Relaxed point defects in GaO (Pbca)

Each is one defect in a periodic cell, named by the atoms that it adds and removes. Nearby atoms may have rearranged, and its site needn't be the most stable one. Unless it was free, the lattice is the bulk crystal's, which may come from another functional.

One interstitial Ga atom (Ga33O32, charge +2, atomic moments summing to 0.8 μB), loosely relaxed in r2SCAN:
65
Lattice="0 0 -10.0223 0 10.9361 0 8.3606 5.4681 -5.0111" pbc="T T T"
Ga 5.307 5.074 -12.721
Ga 7.113 7.839 -12.656
Ga 5.309 10.594 -12.739
Ga 7.262 13.273 -12.747
O 6.745 6.123 -12.035
O 5.746 8.885 -12.012
O 6.746 11.593 -12.027
O 5.85 14.33 -12.045
O 1.574 3.328 -10.465
O 2.601 6.081 -10.491
O 1.672 8.797 -10.548
O 2.519 11.623 -10.536
Ga 7.249 5.847 -10.218
Ga 5.304 8.597 -10.186
Ga 7.245 11.305 -10.228
Ga 5.441 14.067 -10.247
Ga 3.239 2.326 -9.841
Ga 1.125 5.176 -9.789
Ga 3.085 7.783 -9.78
Ga 1.151 10.418 -9.839
O 6.762 7.562 -9.551
Ga 0.582 2.011 -9.498
O 5.809 4.824 -9.535
O 5.797 10.3 -9.527
O 6.781 13.006 -9.519
O 2.364 2.036 -8.14
O 1.608 4.818 -7.99
O 2.549 7.508 -8
O 1.606 10.218 -8.033
Ga 5.295 5.083 -7.739
Ga 7.204 7.846 -7.742
Ga 5.3 10.607 -7.733
Ga 7.261 13.301 -7.713
Ga 3.059 5.838 -7.278
Ga 1.127 8.528 -7.281
Ga 3.001 11.283 -7.326
Ga 1.088 3.216 -7.182
O 6.721 6.143 -7.045
O 5.809 8.906 -7.032
O 6.72 11.621 -7.016
O 5.839 14.351 -7.017
O 2.487 11.635 -5.552
O 2.564 6.136 -5.485
O 1.648 8.876 -5.504
O 1.631 3.43 -5.443
Ga 7.148 5.703 -5.289
Ga 5.293 8.602 -5.246
Ga 7.228 11.308 -5.232
Ga 5.314 13.991 -5.237
Ga 3.057 2.34 -4.8
Ga 1.13 5.153 -4.753
Ga 3.06 7.831 -4.798
Ga 1.112 10.553 -4.801
O 5.766 4.765 -4.51
O 6.753 7.527 -4.544
O 5.843 10.251 -4.498
O 6.746 12.992 -4.518
O 2.55 2.071 -3.001
O 1.617 4.814 -2.953
O 2.575 7.519 -3.003
O 1.622 10.262 -3.001
Ga 1.112 3.105 -2.376
Ga 3.072 5.839 -2.29
Ga 1.146 8.544 -2.33
Ga 3.043 11.297 -2.324

One interstitial Ga atom (Ga33O32, charge -2, atomic moments summing to 0.6 μB), loosely relaxed in r2SCAN:
65
Lattice="0 0 -10.0223 0 10.9361 0 8.3606 5.4681 -5.0111" pbc="T T T"
Ga 7.269 7.875 -12.754
Ga 5.292 10.585 -12.801
Ga 5.302 5.14 -12.681
Ga 7.238 13.295 -12.71
O 6.75 6.195 -12.014
O 5.878 8.921 -12.026
O 6.706 11.618 -12.004
O 5.885 14.405 -12.013
O 1.738 11.949 -10.811
O 1.845 3.585 -10.478
O 2.578 6.324 -10.473
O 1.394 8.815 -10.513
Ga 7.362 5.831 -10.252
Ga 5.457 8.309 -10.239
Ga 7.231 11.302 -10.212
Ga 5.265 14.126 -10.229
Ga 3.842 10.682 -9.91
Ga 3.093 2.203 -9.803
Ga 1.232 5.212 -9.787
Ga 3.093 8.119 -9.803
Ga 0.933 10.516 -9.787
O 5.951 4.839 -9.492
O 7.068 7.558 -9.519
O 5.843 10.189 -9.466
O 6.676 12.987 -9.534
O 2.569 2.155 -7.958
O 1.612 4.91 -7.955
O 2.612 7.623 -7.998
O 1.464 10.335 -7.943
Ga 7.221 13.328 -7.77
Ga 5.34 5.126 -7.742
Ga 7.376 7.81 -7.66
Ga 5.372 10.528 -7.575
Ga 3.058 11.312 -7.431
Ga 1.149 3.181 -7.31
Ga 3.084 5.909 -7.32
Ga 1.133 8.566 -7.308
O 6.755 6.136 -7
O 5.889 8.805 -7.004
O 6.825 11.617 -7.013
O 5.831 14.367 -6.995
O 2.591 11.594 -5.575
O 1.641 3.422 -5.501
O 2.575 6.143 -5.503
O 1.66 8.828 -5.515
Ga 7.117 5.779 -5.178
Ga 5.346 8.566 -5.215
Ga 7.328 11.363 -5.205
Ga 5.282 14.032 -5.214
Ga 1.215 10.54 -4.858
Ga 3.056 2.334 -4.842
Ga 3.081 7.824 -4.782
Ga 1.165 5.096 -4.744
O 5.627 4.829 -4.506
O 6.723 7.503 -4.495
O 5.961 10.228 -4.546
O 6.714 13.019 -4.487
O 1.704 10.214 -3.071
O 2.626 2.067 -3.04
O 1.674 4.777 -2.957
O 2.544 7.526 -3
Ga 1.108 8.578 -2.336
Ga 3.053 5.865 -2.204
Ga 3.001 11.313 -2.216
Ga 1.25 3.031 -2.142

One interstitial O atom (Ga32O33, charge +2), loosely relaxed in r2SCAN:
65
Lattice="0 0 -10.0223 0 10.9361 0 8.3606 5.4681 -5.0111" pbc="T T T"
Ga 5.236 5.063 -12.787
Ga 5.258 10.524 -12.848
Ga 7.25 13.365 -12.8
Ga 7.18 7.732 -12.745
O 5.861 8.903 -12.055
O 6.714 11.609 -12.141
O 5.781 14.321 -12.076
O 6.615 6.097 -12.03
O 1.633 3.427 -10.588
O 2.54 6.123 -10.479
O 1.594 8.879 -10.494
O 2.556 11.58 -10.513
Ga 6.612 11.486 -10.366
Ga 7.229 5.807 -10.272
Ga 5.315 8.468 -10.303
Ga 5.227 14.14 -10.284
Ga 1.074 5.093 -9.914
Ga 3.039 7.857 -9.858
Ga 3.02 2.353 -9.849
Ga 1.104 10.573 -9.794
O 5.781 4.822 -9.552
O 6.739 7.496 -9.559
O 6.72 13.084 -9.567
O 5.882 10.147 -9.475
O 2.598 2.015 -8.038
O 1.247 4.544 -8.017
O 2.662 7.705 -8.004
O 1.575 10.297 -7.984
Ga 5.34 5.095 -7.755
Ga 7.25 7.8 -7.765
Ga 5.307 10.498 -7.666
Ga 7.206 13.315 -7.723
Ga 1.135 8.586 -7.293
Ga 3.069 11.237 -7.343
Ga 1.082 2.756 -7.244
Ga 3.279 6.15 -7.212
O 6.767 6.107 -7.052
O 6.716 11.607 -7.079
O 5.752 14.328 -7.065
O 5.827 8.814 -7.025
O 1.41 5.531 -6.94
O 1.702 3.195 -5.513
O 1.599 8.791 -5.467
O 2.59 11.479 -5.524
O 3.073 6.24 -5.296
Ga 7.237 11.365 -5.28
Ga 7.221 5.828 -5.24
Ga 5.354 8.608 -5.215
Ga 5.32 14.035 -5.249
Ga 1.838 4.936 -5.001
Ga 3.16 2.168 -4.79
Ga 1.104 10.513 -4.819
Ga 3.118 8.03 -4.628
O 5.841 10.319 -4.58
O 6.784 13.052 -4.574
O 5.783 4.791 -4.549
O 6.732 7.524 -4.531
O 1.596 4.84 -3.162
O 2.58 2.039 -3.003
O 1.6 10.258 -3.01
O 2.546 7.587 -2.898
Ga 1.137 3.106 -2.389
Ga 3.02 5.861 -2.283
Ga 1.079 8.597 -2.263
Ga 3.018 11.27 -2.286

One interstitial O atom (Ga32O33, charge -2), loosely relaxed in r2SCAN:
65
Lattice="0 0 -10.0223 0 10.9361 0 8.3606 5.4681 -5.0111" pbc="T T T"
Ga 5.282 5.08 -12.711
Ga 7.19 7.848 -12.702
Ga 5.242 10.568 -12.665
Ga 7.187 13.262 -12.69
O 6.663 6.169 -11.988
O 5.775 8.889 -11.957
O 5.821 14.35 -11.975
O 6.662 11.594 -11.947
O 1.663 8.943 -10.553
O 1.776 3.562 -10.485
O 2.535 6.238 -10.507
Ga 7.202 5.797 -10.215
Ga 7.261 11.311 -10.167
Ga 5.238 13.982 -10.195
Ga 5.342 8.59 -10.13
Ga 2.995 2.106 -9.829
Ga 1.15 5.159 -9.799
Ga 3.065 7.918 -9.802
Ga 1.286 10.662 -9.779
O 5.768 4.768 -9.508
O 6.725 7.474 -9.46
O 3.135 11.106 -9.451
O 6.73 13 -9.489
O 5.964 10.201 -9.381
O 2.522 2.168 -7.957
O 1.565 4.907 -7.965
O 2.554 7.572 -8.001
O 1.365 10.272 -7.816
Ga 5.335 5.116 -7.701
Ga 7.312 7.814 -7.674
Ga 7.267 13.3 -7.705
Ga 5.321 10.554 -7.61
Ga 3.009 11.252 -7.493
Ga 1.082 3.171 -7.35
Ga 3.056 5.86 -7.3
Ga 1.066 8.518 -7.293
O 6.76 6.117 -6.967
O 6.781 11.623 -6.959
O 5.871 14.365 -7.01
O 5.889 8.847 -6.94
O 2.515 11.581 -5.608
O 1.566 3.43 -5.548
O 2.596 6.11 -5.479
O 1.563 8.764 -5.487
Ga 7.291 5.79 -5.151
Ga 5.315 8.563 -5.181
Ga 7.236 11.306 -5.159
Ga 5.295 14.041 -5.245
Ga 3.03 2.36 -5.025
Ga 1.114 10.529 -4.937
Ga 3.041 7.825 -4.785
Ga 1.149 5.091 -4.749
O 5.8 4.772 -4.482
O 6.693 7.49 -4.459
O 6.656 12.973 -4.457
O 5.832 10.239 -4.427
O 2.663 2.16 -3.225
O 1.691 10.199 -3.168
O 1.615 4.755 -2.962
O 2.543 7.497 -2.996
Ga 2.956 11.401 -2.434
Ga 3.014 5.798 -2.262
Ga 1.156 8.601 -2.317
Ga 1.24 2.929 -2.177
O 1.798 1.184 -1.145

One interstitial O atom (Ga32O33, charge +1, atomic moments summing to 0.7 μB), loosely relaxed in r2SCAN:
65
Lattice="0 0 -10.0223 0 10.9361 0 8.3606 5.4681 -5.0111" pbc="T T T"
Ga 5.234 5.038 -12.764
Ga 5.312 10.562 -12.758
Ga 7.258 13.321 -12.759
Ga 7.172 7.725 -12.729
O 6.746 11.61 -12.057
O 5.791 14.301 -12.058
O 6.612 6.084 -12.015
O 5.852 8.887 -12.039
O 1.654 3.4 -10.618
O 2.545 6.124 -10.497
O 1.61 8.873 -10.491
O 2.547 11.586 -10.537
Ga 5.319 8.534 -10.264
Ga 7.154 11.345 -10.277
Ga 5.289 14.024 -10.261
Ga 7.202 5.795 -10.247
Ga 1.067 5.073 -9.989
Ga 3.044 2.345 -9.854
Ga 3.056 7.845 -9.842
Ga 1.113 10.573 -9.81
O 6.763 13.011 -9.553
O 5.785 4.761 -9.532
O 6.703 7.483 -9.535
O 5.911 10.207 -9.515
O 1.34 4.463 -8.173
O 2.594 2.007 -8.045
O 2.696 7.71 -7.982
O 1.588 10.303 -7.999
Ga 5.311 5.082 -7.747
Ga 7.231 7.804 -7.748
Ga 5.327 10.529 -7.733
Ga 7.223 13.321 -7.734
Ga 1.085 2.769 -7.251
Ga 1.152 8.593 -7.304
Ga 3.082 11.244 -7.341
O 1.364 5.511 -7.166
Ga 3.218 6.099 -7.173
O 6.701 11.63 -7.056
O 6.727 6.117 -7.035
O 5.841 8.86 -7.008
O 5.776 14.332 -7.045
O 1.658 3.314 -5.535
O 1.626 8.85 -5.483
O 2.559 11.565 -5.546
O 2.824 6.224 -5.308
Ga 7.214 11.351 -5.265
Ga 7.213 5.827 -5.231
Ga 5.34 8.616 -5.206
Ga 5.314 14.036 -5.237
Ga 1.383 5.074 -4.986
Ga 3.107 2.288 -4.823
Ga 1.118 10.556 -4.816
Ga 3.101 7.984 -4.666
O 5.781 4.792 -4.534
O 6.719 7.521 -4.519
O 5.837 10.307 -4.523
O 6.758 13.03 -4.536
O 1.581 4.823 -3.11
O 2.576 2.048 -3.034
O 1.633 10.267 -3.016
O 2.565 7.585 -2.907
Ga 1.133 3.091 -2.397
Ga 3.012 5.841 -2.313
Ga 1.106 8.602 -2.268
Ga 3.057 11.293 -2.305

One interstitial O atom (Ga32O33, charge -1, atomic moments summing to 0.6 μB), loosely relaxed in r2SCAN:
65
Lattice="0 0 -10.0223 0 10.9361 0 8.3606 5.4681 -5.0111" pbc="T T T"
Ga 7.158 7.846 -12.75
Ga 5.262 5.082 -12.726
Ga 5.252 10.561 -12.702
Ga 7.192 13.283 -12.743
O 6.699 6.131 -12.053
O 5.719 8.849 -12.031
O 6.687 11.599 -12.013
O 5.8 14.338 -12.025
O 2.186 11.755 -10.685
O 1.711 3.469 -10.489
O 2.523 6.212 -10.504
O 1.651 8.919 -10.539
Ga 7.208 5.768 -10.266
Ga 7.335 11.35 -10.256
Ga 5.377 8.56 -10.189
Ga 5.263 13.992 -10.233
Ga 1.124 5.116 -9.819
Ga 3.069 7.898 -9.795
Ga 1.015 10.557 -9.821
Ga 3.087 2.176 -9.698
O 5.78 4.759 -9.55
O 6.723 7.414 -9.506
O 6.249 10.052 -9.459
O 6.737 12.995 -9.527
O 4.049 11.347 -8.838
O 2.363 2.134 -7.952
O 1.535 4.898 -7.976
O 2.54 7.573 -8.006
O 1.461 10.269 -8.003
Ga 5.291 5.105 -7.765
Ga 5.406 10.567 -7.839
Ga 7.263 7.819 -7.73
Ga 7.214 13.316 -7.727
Ga 1.002 3.203 -7.298
Ga 3.037 5.858 -7.334
Ga 1.073 8.549 -7.316
Ga 2.902 11.322 -7.342
O 6.698 6.131 -7.022
O 5.84 8.873 -7.027
O 6.709 11.645 -6.994
O 5.8 14.362 -7.026
O 1.556 3.44 -5.502
O 2.65 6.126 -5.499
O 1.577 8.822 -5.516
O 2.449 11.608 -5.513
Ga 5.287 8.625 -5.251
Ga 7.14 5.813 -5.214
Ga 7.219 11.314 -5.206
Ga 5.25 14.024 -5.25
Ga 2.975 2.368 -4.859
Ga 1.183 5.156 -4.785
Ga 3.049 7.851 -4.808
Ga 1.071 10.519 -4.831
O 5.706 4.787 -4.517
O 6.664 7.522 -4.52
O 5.819 10.267 -4.464
O 6.682 13.008 -4.515
O 2.537 2.083 -3.052
O 1.607 10.234 -3.052
O 1.612 4.8 -2.979
O 2.513 7.519 -3.02
Ga 3.019 5.843 -2.264
Ga 1.109 8.568 -2.299
Ga 2.964 11.329 -2.309
Ga 1.155 3.082 -2.217

Ga in place of one O atom (Ga33O31, charge +1), loosely relaxed in r2SCAN:
64
Lattice="0 0 -10.0223 0 10.9361 0 8.3606 5.4681 -5.0111" pbc="T T T"
Ga 5.341 5.21 -12.761
Ga 7.255 7.911 -12.744
Ga 5.21 10.555 -12.738
Ga 7.138 13.421 -12.715
O 6.77 6.227 -12.025
O 5.878 8.956 -11.958
O 5.816 14.485 -11.98
O 6.448 11.772 -11.877
O 1.748 3.328 -10.589
O 2.594 6.136 -10.599
O 2.59 11.538 -10.564
O 1.643 8.852 -10.543
Ga 7.216 5.868 -10.222
Ga 5.319 8.587 -10.18
Ga 5.34 14.072 -10.198
Ga 7.131 11.345 -10.102
Ga 3.143 2.253 -9.872
Ga 3.052 7.819 -9.837
Ga 1.159 10.542 -9.833
Ga 1.421 4.961 -9.735
O 5.784 4.843 -9.503
O 6.747 7.558 -9.497
O 5.76 10.278 -9.429
O 6.759 13.057 -9.445
O 2.585 1.997 -8.073
O 2.423 7.41 -8.09
O 1.689 10.208 -8.051
Ga 5.342 5.095 -7.693
Ga 7.245 7.834 -7.697
Ga 0.046 5.51 -7.572
Ga 5.33 10.557 -7.609
Ga 7.242 13.298 -7.638
Ga 1.273 3.176 -7.451
Ga 3.032 5.758 -7.355
Ga 1.106 8.564 -7.329
Ga 3.058 11.265 -7.278
O 6.749 6.137 -6.996
O 5.821 8.849 -6.979
O 5.802 14.331 -6.991
O 6.811 11.566 -6.943
O 1.64 3.428 -5.605
O 2.468 6.136 -5.58
O 1.626 8.874 -5.551
O 2.504 11.606 -5.516
Ga 7.279 5.83 -5.205
Ga 5.317 8.531 -5.196
Ga 5.293 14.047 -5.198
Ga 7.289 11.292 -5.135
Ga 3.026 7.816 -4.854
Ga 3.024 2.363 -4.835
Ga 1.081 5.078 -4.816
Ga 1.081 10.55 -4.83
O 5.87 4.78 -4.498
O 6.74 7.512 -4.489
O 5.875 10.213 -4.455
O 6.699 12.984 -4.474
O 2.51 2.038 -3.055
O 1.659 4.771 -3.053
O 2.512 7.528 -3.065
O 1.544 10.251 -3.026
Ga 3.062 5.854 -2.381
Ga 2.974 11.275 -2.369
Ga 1.131 3.096 -2.327
Ga 1.118 8.553 -2.303

Ga in place of one O atom (Ga33O31, charge +3), loosely relaxed in r2SCAN:
64
Lattice="0 0 -10.0223 0 10.9361 0 8.3606 5.4681 -5.0111" pbc="T T T"
Ga 5.306 5.02 -12.774
Ga 7.193 7.704 -12.671
Ga 5.33 10.528 -12.725
Ga 7.25 13.393 -12.731
O 6.97 11.484 -12.099
O 6.692 6.027 -12.004
O 5.861 8.86 -12.008
O 5.745 14.251 -12.049
O 2.638 6.136 -10.55
O 1.537 3.361 -10.529
Ga 1.077 5.16 -10.508
O 1.61 8.856 -10.527
O 2.553 11.617 -10.511
Ga 7.147 5.784 -10.187
Ga 5.282 8.566 -10.22
Ga 5.224 14.023 -10.237
Ga 7.22 11.315 -10.114
Ga 1.124 10.563 -9.856
Ga 2.983 2.393 -9.801
Ga 3.029 7.843 -9.807
O 6.713 13.032 -9.586
O 5.698 4.785 -9.527
O 6.693 7.512 -9.539
O 5.777 10.278 -9.538
O 1.638 10.29 -8.057
O 2.549 2.108 -8
O 2.485 7.491 -8.006
Ga 7.202 7.804 -7.754
Ga 7.239 13.356 -7.789
Ga 5.298 5.048 -7.726
Ga 0.293 5.159 -7.703
Ga 5.292 10.554 -7.729
Ga 3.06 11.311 -7.359
Ga 1.152 8.653 -7.279
Ga 3.17 5.989 -7.145
O 6.685 11.664 -7.089
O 6.634 6.159 -7.002
O 5.863 8.906 -6.999
O 5.799 14.327 -7.038
Ga 1.127 2.453 -6.818
O 2.181 11.91 -5.709
O 1.738 9.014 -5.531
O 1.725 3.527 -5.381
O 2.513 6.236 -5.425
Ga 7.147 11.369 -5.312
Ga 7.237 5.834 -5.234
Ga 5.383 8.561 -5.204
Ga 5.36 14.029 -5.238
Ga 3.136 2.413 -4.751
Ga 3.094 7.944 -4.755
Ga 1.065 10.603 -4.762
Ga 1.141 5.16 -4.636
O 5.827 4.776 -4.534
O 6.783 7.521 -4.467
O 5.899 10.254 -4.479
O 6.771 13.007 -4.497
O 2.629 2.068 -2.989
O 2.578 7.574 -2.992
O 1.719 10.292 -3.025
O 1.537 4.869 -2.767
Ga 1.127 2.972 -2.331
Ga 3.156 5.905 -2.34
Ga 1.146 8.615 -2.313
Ga 3.106 11.321 -2.248

Ga in place of one O atom (Ga33O31, charge -1), relaxed in r2SCAN:
64
Lattice="0 0 -10.0223 0 10.9361 0 8.3606 5.4681 -5.0111" pbc="T T T"
Ga 5.223 4.95 -12.766
Ga 7.302 13.308 -12.832
Ga 7.224 7.574 -12.725
Ga 5.486 10.545 -12.749
O 5.895 8.818 -12.087
O 7.101 11.482 -12.135
O 5.763 14.171 -12.094
O 6.588 5.961 -11.979
O 1.649 3.427 -10.578
O 2.565 6.168 -10.556
O 1.611 8.882 -10.482
O 2.566 11.598 -10.471
Ga 5.337 8.555 -10.31
Ga 5.278 14.009 -10.263
Ga 7.209 5.791 -10.208
Ga 7.353 11.31 -10.159
Ga 1.047 5.148 -9.974
Ga 3.002 2.395 -9.778
Ga 3.078 7.85 -9.834
Ga 1.089 10.588 -9.822
O 5.832 10.277 -9.623
O 6.778 13.047 -9.628
O 5.77 4.76 -9.526
O 6.715 7.506 -9.535
O 2.519 2.134 -7.963
O 1.501 10.373 -7.986
O 2.809 7.866 -7.947
Ga 5.19 5.155 -7.757
Ga 5.223 10.555 -7.849
Ga 7.193 13.398 -7.807
Ga 7.25 7.841 -7.748
Ga 0.748 5.206 -7.646
Ga 1.183 8.617 -7.32
Ga 3 11.325 -7.347
Ga 2.945 6.06 -7.196
O 6.505 11.757 -7.176
Ga 0.978 2.927 -7.102
O 6.669 6.169 -7.053
O 5.784 14.42 -7.054
O 5.875 8.953 -7.032
O 1.612 8.843 -5.478
Ga 7.218 11.306 -5.492
O 2.598 11.526 -5.504
O 1.588 3.187 -5.281
Ga 7.187 5.814 -5.278
Ga 5.336 13.995 -5.27
O 2.86 6.145 -5.248
Ga 5.348 8.628 -5.231
Ga 1.291 5.06 -4.921
Ga 3.122 2.266 -4.764
Ga 1.142 10.554 -4.768
Ga 3.105 7.927 -4.705
O 5.87 10.307 -4.551
O 6.782 12.975 -4.594
O 5.833 4.726 -4.516
O 6.691 7.476 -4.521
O 1.632 4.796 -3.037
O 1.728 10.269 -2.978
O 2.666 2.03 -2.942
O 2.57 7.591 -2.926
Ga 1.179 3.087 -2.365
Ga 3.034 5.839 -2.337
Ga 1.12 8.598 -2.268
Ga 3.168 11.29 -2.226

Ga in place of one O atom (Ga33O31, charge -3), loosely relaxed in r2SCAN:
64
Lattice="0 0 -10.0223 0 10.9361 0 8.3606 5.4681 -5.0111" pbc="T T T"
Ga 5.234 5.059 -12.777
Ga 7.3 7.69 -12.709
Ga 5.311 10.523 -12.733
Ga 7.211 13.252 -12.747
O 5.721 14.318 -12.073
O 6.601 6.066 -11.991
O 5.878 8.847 -12.049
O 6.427 11.741 -11.85
O 1.69 3.397 -10.598
O 2.558 6.193 -10.619
O 1.616 8.882 -10.486
O 2.541 11.58 -10.492
Ga 5.319 8.547 -10.28
Ga 5.294 14.027 -10.255
Ga 7.197 5.807 -10.236
Ga 7.242 11.318 -10.162
Ga 1.151 5.102 -9.865
Ga 3.038 2.356 -9.791
Ga 3.065 7.829 -9.81
Ga 1.099 10.565 -9.771
O 5.779 4.789 -9.518
O 6.722 7.511 -9.518
O 5.764 10.243 -9.535
O 6.768 13.084 -9.543
O 2.542 2.056 -7.99
O 1.514 10.304 -7.962
O 2.785 7.823 -7.946
Ga 5.208 10.514 -7.763
Ga 5.31 5.213 -7.705
Ga 7.29 7.864 -7.746
Ga 7.183 13.335 -7.733
Ga 0.727 5.458 -7.608
Ga 1.095 3.156 -7.257
Ga 3.01 5.895 -7.271
Ga 1.104 8.497 -7.322
Ga 2.98 11.271 -7.312
O 6.87 6.144 -7.054
O 6.459 11.732 -7.074
O 5.872 8.895 -7.003
O 5.823 14.429 -7.012
O 1.583 8.816 -5.489
O 2.569 11.515 -5.474
Ga 7.262 11.262 -5.394
O 1.545 3.227 -5.337
O 2.807 6.105 -5.272
Ga 7.231 5.828 -5.23
Ga 5.334 8.6 -5.207
Ga 5.326 13.999 -5.243
Ga 1.177 5.096 -4.959
Ga 3.061 2.297 -4.791
Ga 3.076 7.88 -4.776
Ga 1.089 10.523 -4.81
O 5.83 4.757 -4.527
O 6.695 7.488 -4.503
O 5.834 10.281 -4.509
O 6.736 12.951 -4.542
O 1.64 4.818 -3.068
O 2.61 2.024 -2.971
O 2.557 7.638 -2.968
O 1.549 10.278 -2.978
Ga 1.178 3.14 -2.369
Ga 3.024 5.885 -2.394
Ga 1.086 8.569 -2.255
Ga 3.036 11.245 -2.277

Ga in place of one O atom (Ga33O31, charge +2, atomic moments summing to 0.6 μB), loosely relaxed in r2SCAN:
64
Lattice="0 0 -10.0223 0 10.9361 0 8.3606 5.4681 -5.0111" pbc="T T T"
Ga 5.328 5.028 -12.763
Ga 7.222 7.744 -12.679
Ga 5.38 10.557 -12.714
Ga 7.266 13.358 -12.711
O 6.988 11.502 -12.086
O 6.693 6.057 -11.997
O 5.857 8.861 -12.015
O 5.762 14.261 -12.036
O 2.633 6.158 -10.563
O 1.549 3.375 -10.528
Ga 1.068 5.179 -10.546
O 1.625 8.874 -10.534
O 2.55 11.625 -10.499
Ga 7.154 5.796 -10.182
Ga 5.301 8.574 -10.225
Ga 5.241 14.046 -10.22
Ga 7.241 11.328 -10.144
Ga 1.111 10.571 -9.859
Ga 2.985 2.403 -9.779
Ga 3.037 7.855 -9.788
O 6.723 13.043 -9.574
O 5.706 4.807 -9.511
O 6.723 7.534 -9.538
O 5.793 10.29 -9.54
O 1.606 10.311 -8.052
O 2.537 2.095 -7.98
O 2.525 7.566 -7.995
Ga 0.336 4.908 -7.825
Ga 7.234 13.393 -7.781
Ga 5.187 5.103 -7.714
Ga 7.214 7.801 -7.745
Ga 5.317 10.563 -7.733
Ga 3.062 11.29 -7.368
Ga 2.862 5.826 -7.261
Ga 1.145 8.648 -7.291
O 6.678 11.699 -7.078
O 6.605 6.174 -7.005
O 5.912 8.939 -6.986
O 5.801 14.372 -7.036
Ga 1.119 2.359 -6.75
O 2.232 11.876 -5.68
O 1.725 8.998 -5.53
O 2.527 6.192 -5.411
O 1.683 3.478 -5.329
Ga 7.236 5.844 -5.254
Ga 7.144 11.365 -5.301
Ga 5.381 8.563 -5.208
Ga 5.383 14.045 -5.242
Ga 3.093 7.896 -4.805
Ga 1.066 10.585 -4.755
Ga 3.154 2.425 -4.729
Ga 1.134 5.162 -4.646
O 5.852 4.781 -4.519
O 6.798 7.531 -4.47
O 5.836 10.288 -4.508
O 6.784 13.012 -4.494
O 2.646 2.068 -2.969
O 2.57 7.571 -3.015
O 1.718 10.304 -3.013
O 1.533 4.866 -2.763
Ga 3.154 5.91 -2.355
Ga 1.132 2.97 -2.332
Ga 1.153 8.617 -2.318
Ga 3.128 11.315 -2.233

Ga in place of one O atom (Ga33O31, charge -2, atomic moments summing to 0.6 μB), loosely relaxed in r2SCAN:
64
Lattice="0 0 -10.0223 0 10.9361 0 8.3606 5.4681 -5.0111" pbc="T T T"
Ga 5.215 5.009 -12.764
Ga 7.236 13.273 -12.777
Ga 7.232 7.644 -12.715
Ga 5.343 10.531 -12.737
O 5.844 8.824 -12.073
O 5.729 14.253 -12.068
O 6.584 6.018 -11.986
O 6.696 11.61 -11.993
O 1.645 3.425 -10.584
O 2.541 6.189 -10.589
O 1.598 8.887 -10.471
O 2.528 11.599 -10.468
Ga 5.309 8.551 -10.291
Ga 7.199 5.808 -10.225
Ga 7.277 11.314 -10.176
Ga 5.266 14.028 -10.241
Ga 1.062 5.144 -9.94
Ga 2.991 2.389 -9.771
Ga 3.058 7.84 -9.815
Ga 1.079 10.577 -9.773
O 5.782 10.258 -9.576
O 6.746 13.06 -9.578
O 5.776 4.781 -9.517
O 6.707 7.513 -9.525
O 2.506 2.08 -7.966
O 1.489 10.323 -7.953
O 2.817 7.862 -7.932
Ga 5.201 10.529 -7.805
Ga 7.177 13.357 -7.767
Ga 5.298 5.196 -7.72
Ga 7.272 7.864 -7.749
Ga 0.893 5.315 -7.636
Ga 1.139 8.528 -7.315
Ga 2.976 11.286 -7.319
Ga 1.009 3.023 -7.162
Ga 3.076 6.017 -7.199
O 6.826 6.151 -7.053
O 6.464 11.74 -7.117
O 5.861 8.918 -7.017
O 5.8 14.424 -7.027
O 1.579 8.825 -5.474
O 2.578 11.516 -5.477
Ga 7.203 11.29 -5.431
O 1.546 3.2 -5.292
Ga 5.316 14.005 -5.251
Ga 7.206 5.825 -5.236
O 2.85 6.131 -5.235
Ga 5.325 8.619 -5.221
Ga 1.229 5.089 -4.957
Ga 3.077 2.282 -4.769
Ga 1.1 10.539 -4.79
Ga 3.08 7.917 -4.727
O 6.748 12.975 -4.563
O 5.814 4.752 -4.519
O 6.68 7.491 -4.514
O 5.818 10.301 -4.528
O 1.623 4.825 -3.058
O 1.6 10.282 -2.97
O 2.627 2.036 -2.946
O 2.555 7.631 -2.935
Ga 1.17 3.133 -2.372
Ga 3.017 5.872 -2.364
Ga 1.084 8.588 -2.25
Ga 3.065 11.269 -2.24

O in place of one Ga atom (Ga31O33, charge +1), loosely relaxed in r2SCAN:
64
Lattice="0 0 -10.0223 0 10.9361 0 8.3606 5.4681 -5.0111" pbc="T T T"
Ga 7.149 7.827 -12.756
Ga 5.385 5.029 -12.724
Ga 5.32 10.57 -12.705
Ga 7.321 13.239 -12.729
O 6.674 6.163 -11.979
O 5.797 8.883 -11.968
O 6.693 11.632 -11.954
O 5.93 14.338 -11.978
O 1.683 8.866 -10.568
O 2.601 11.584 -10.603
O 1.567 3.355 -10.544
O 2.812 6.097 -10.537
Ga 7.204 5.815 -10.191
Ga 5.339 8.59 -10.172
Ga 7.251 11.288 -10.186
Ga 5.333 13.974 -10.21
Ga 3.014 2.412 -9.952
Ga 3.061 7.786 -9.864
Ga 1.186 10.573 -9.887
O 5.84 4.723 -9.491
O 6.706 7.496 -9.491
O 5.864 10.24 -9.438
O 6.695 12.922 -9.41
O 0.592 5.937 -9.026
O 2.537 2.141 -8.125
O 1.701 10.309 -8.087
O 1.238 5.048 -8.04
O 2.667 7.612 -8.035
Ga 5.243 5.006 -7.73
Ga 7.2 7.808 -7.69
Ga 5.395 10.602 -7.643
Ga 7.267 13.26 -7.646
Ga 1.048 3.123 -7.529
Ga 2.966 5.85 -7.429
Ga 1.216 8.622 -7.368
Ga 3.096 11.407 -7.378
O 6.619 6.12 -7.009
O 5.794 8.876 -6.983
O 5.819 14.283 -6.976
O 6.943 11.505 -6.882
O 1.685 3.499 -5.77
O 2.535 6.181 -5.611
O 1.655 8.912 -5.561
O 2.522 11.653 -5.597
Ga 7.215 5.786 -5.254
Ga 5.303 8.536 -5.207
Ga 5.291 13.979 -5.188
Ga 7.311 11.267 -5.052
Ga 2.988 2.413 -4.884
Ga 1.156 5.1 -4.902
Ga 3.044 7.834 -4.849
Ga 1.152 10.589 -4.85
O 5.832 4.73 -4.485
O 6.642 7.415 -4.488
O 6.745 12.962 -4.483
O 6.023 10.123 -4.397
O 2.467 2.023 -3.114
O 1.731 4.693 -3.135
O 2.535 7.469 -3.064
O 1.66 10.229 -3.068
Ga 3.057 11.316 -2.394
Ga 1.113 3.092 -2.268
Ga 2.963 5.795 -2.287
Ga 1.16 8.56 -2.336
